Relaxed surfaces of ZrTiVMn3 (R3m)

Miller indices refer to the conventional cell with roughly a = 5.1 Å, c = 12.3 Å. A slab's termination, or an adsorbate's site, needn't be the most stable one. Unless it was free, the lattice is the bulk crystal's, which may come from another functional.

A (0001) slab (18 Mn, 6 Ti, 6 V and 6 Zr atoms, net moment 23.3 μB), relaxed in r2SCAN with the first 14 atoms held:
36
Lattice="5.2259 0 0 0 9.0514 0 0 0 26.9148" pbc="T T F"
V 0 3.017 11.472
V 2.613 7.543 11.472
Zr 0 0 11.996
Zr 2.613 4.526 11.996
Mn 2.613 0.003 13.453
Mn 1.309 2.262 13.453
Mn 3.917 2.262 13.453
Mn 0 4.528 13.453
Mn 1.304 6.787 13.453
Mn 3.922 6.787 13.453
Ti 0 0 14.926
Ti 2.613 4.526 14.926
V 2.613 1.509 15.443
V 0 6.034 15.443
V 0 0.026 7.583
Zr 2.613 1.502 8.149
Zr 0 6.002 8.188
Mn 0 1.501 9.502
Mn 1.319 3.779 9.497
Mn 3.907 3.779 9.497
Mn 2.613 6.026 9.473
Mn 1.298 8.295 9.483
Mn 3.928 8.295 9.483
Ti 2.613 1.506 10.962
Ti 0 6.035 10.956
Zr 2.613 7.542 15.932
Zr 0 3.019 15.961
Mn 1.297 0.748 17.42
Mn 3.929 0.748 17.42
Mn 0 7.558 17.384
Mn 2.613 3.017 17.45
Mn 1.32 5.278 17.453
Mn 3.906 5.278 17.453
Ti 0 2.882 18.708
Ti 2.613 7.675 18.695
V 0 8.954 19.319

A (10-14) slab (15 Mn, 5 Ti, 5 V and 5 Zr atoms, net moment 23 μB), relaxed in r2SCAN with the first 12 atoms held:
30
Lattice="5.2259 0 0 0 7.224 0 0 0 26.2143" pbc="T T F"
Mn 2.613 0.48 11.248
V 0 4.096 11.25
Ti 0 1.291 12.476
Zr 2.613 3.124 12.517
Mn 1.309 5.817 12.49
Mn 3.917 5.817 12.49
V 2.613 0.316 13.738
Mn 0 3.923 13.736
Mn 1.304 2.037 14.978
Mn 3.922 2.037 14.978
Ti 2.613 4.735 14.964
Zr 0 6.568 15.005
Mn 1.298 6.225 7.528
Mn 3.928 6.225 7.528
Zr 2.613 3.407 7.641
Ti 0 1.651 7.753
Mn 0 4.227 8.73
V 2.613 0.707 8.763
Mn 1.303 2.364 10.007
Mn 3.922 2.364 10.007
Ti 2.613 5.065 9.965
Zr 0 6.899 10.036
V 0 3.728 16.235
Mn 2.613 0.2 16.305
Ti 0 0.91 17.336
Mn 1.313 5.454 17.391
Mn 3.913 5.454 17.391
Zr 2.613 2.772 17.455
Mn 0 3.363 18.699
V 2.613 7.103 18.681

A (01-12) slab (9 Mn, 3 Ti, 3 V and 3 Zr atoms, net moment 13.6 μB), relaxed in r2SCAN with the first 6 atoms held:
18
Lattice="4.9877 0 0 0 5.2259 0 0 0 24.8921" pbc="T T F"
Zr 2.712 2.613 11.104
Mn 1.55 0 11.983
V 4.043 0 11.988
Ti 0.38 2.613 12.876
Mn 2.922 1.309 13.788
Mn 2.922 3.917 13.788
Zr 4.964 0 7.69
V 1.209 2.613 8.346
Mn 3.737 2.613 8.363
Ti 2.615 0 9.405
Mn 0.195 1.304 10.155
Mn 0.195 3.922 10.155
Zr 0.477 0 14.676
Mn 4.38 2.613 15.508
V 1.881 2.613 15.663
Ti 3.131 0 16.368
Mn 0.698 1.25 17.395
Mn 0.698 3.976 17.395

A (01-15) slab (15 Mn, 5 Ti, 5 V and 5 Zr atoms, net moment 20.5 μB), relaxed in r2SCAN with the first 12 atoms held:
30
Lattice="5.2259 0 0 2.6129 8.5246 0 0 0 24.738" pbc="T T F"
Zr 2.613 5.05 10.429
V 5.226 3.471 10.668
Mn 3.922 7.73 10.665
Mn 6.53 7.73 10.665
Ti 2.613 1.895 10.912
Mn 5.226 5.732 11.717
Zr 5.226 1.046 12.537
Mn 1.309 3.726 12.773
Mn 3.917 3.726 12.773
V 5.226 7.991 12.776
Ti 2.613 6.415 13.021
Mn 2.613 1.727 13.826
Mn 2.613 5.342 7.573
Zr 2.613 0.548 8.411
V 2.613 7.64 8.54
Mn 1.327 3.249 8.57
Mn 3.899 3.249 8.57
Ti 5.226 5.882 8.902
Mn 5.226 1.229 9.688
Zr 5.226 5.564 14.588
V 2.613 3.98 14.848
Mn 3.913 8.272 14.919
Mn 6.538 8.272 14.919
Ti 5.226 2.386 15.1
Mn 2.613 6.239 15.896
Zr 2.613 1.532 16.608
Mn 3.954 4.165 16.924
Mn 6.498 4.165 16.924
Ti 5.226 6.897 17.002
V 2.613 8.375 17

A (20-25) slab (21 Mn, 7 Ti, 7 V and 7 Zr atoms, net moment 32.6 μB), relaxed in r2SCAN with the first 16 atoms held:
42
Lattice="5.2259 0 0 -2.6129 10.9539 0 0 0 26.2957" pbc="T T F"
Mn 2.613 1.88 11.411
Mn -1.309 7.36 11.408
Mn 1.309 7.36 11.408
Zr 2.613 4.744 12.046
V 2.613 9.321 12.232
Ti 0 2.95 12.423
Mn 1.309 0.325 13.049
Mn 3.917 0.325 13.049
Mn 0 5.799 13.052
Zr 0 8.663 13.687
V 2.613 2.286 13.873
Ti 2.613 6.869 14.064
Mn 1.304 4.244 14.69
Mn 3.922 4.244 14.69
Mn 2.613 9.718 14.693
Zr 0 1.628 15.328
Ti 0 2.155 7.78
Mn 0 5.127 8.133
Mn -1.323 10.611 8.145
Mn 1.323 10.611 8.145
Zr 0 7.886 8.839
V 2.613 1.636 8.878
Ti 2.613 6.124 9.277
Mn 1.282 3.466 9.818
Mn 3.944 3.466 9.818
Mn 2.613 8.912 9.766
Zr 0 0.841 10.423
V 0 5.43 10.609
Ti 0 9.999 10.752
V 0 6.201 15.51
Ti 0 10.794 15.706
Mn -1.275 8.167 16.284
Mn 1.275 8.167 16.284
Mn 2.613 2.769 16.403
Zr 2.613 5.578 16.898
Ti 0 3.702 17.223
V 2.613 9.972 17.218
Mn 1.323 1.054 17.913
Mn 3.903 1.054 17.913
Mn 0 6.448 17.989
Zr 0 9.456 18.451
V 2.613 3.067 18.745

A (10-17) slab (21 Mn, 7 Ti, 7 V and 7 Zr atoms, net moment 29.7 μB), relaxed in r2SCAN with the first 16 atoms held:
42
Lattice="5.2259 0 0 -2.6129 11.2822 0 0 0 25.9359" pbc="T T F"
Zr 2.613 8.441 10.914
V 2.613 5.433 11.486
Mn -1.309 11.074 11.481
Mn 1.309 11.074 11.481
Ti 2.613 2.427 12.063
Mn 0 8.952 12.279
Zr 0 4.205 12.507
V 0 1.197 13.079
Mn -1.304 6.838 13.075
Mn 1.304 6.838 13.075
Ti 2.613 9.473 13.656
Mn 2.613 4.716 13.873
Zr 0 11.252 14.101
Mn 1.309 2.602 14.668
Mn 3.917 2.602 14.668
V 0 8.243 14.672
Mn 0 10.602 7.568
Zr 0 5.743 7.868
V 0 2.638 8.301
Mn -1.309 8.303 8.306
Mn 1.309 8.303 8.306
Ti 2.613 10.896 9.02
Mn 2.613 6.151 9.076
Zr 2.613 1.428 9.416
Mn 1.278 4.049 9.894
Mn 3.948 4.049 9.894
V 0 9.698 9.923
Ti 0 6.681 10.478
Mn 0 1.882 10.619
Ti 0 5.212 15.26
Mn 0 0.518 15.575
Zr 2.613 6.984 15.658
V 2.613 3.948 16.231
Mn -1.325 9.635 16.246
Mn 1.325 9.635 16.246
Ti 2.613 1.03 16.671
Mn 0 7.496 17.076
Zr 0 2.766 17.17
Mn 1.305 5.356 17.821
Mn 3.921 5.356 17.821
V 2.613 10.927 17.858
Ti 2.613 7.978 18.201
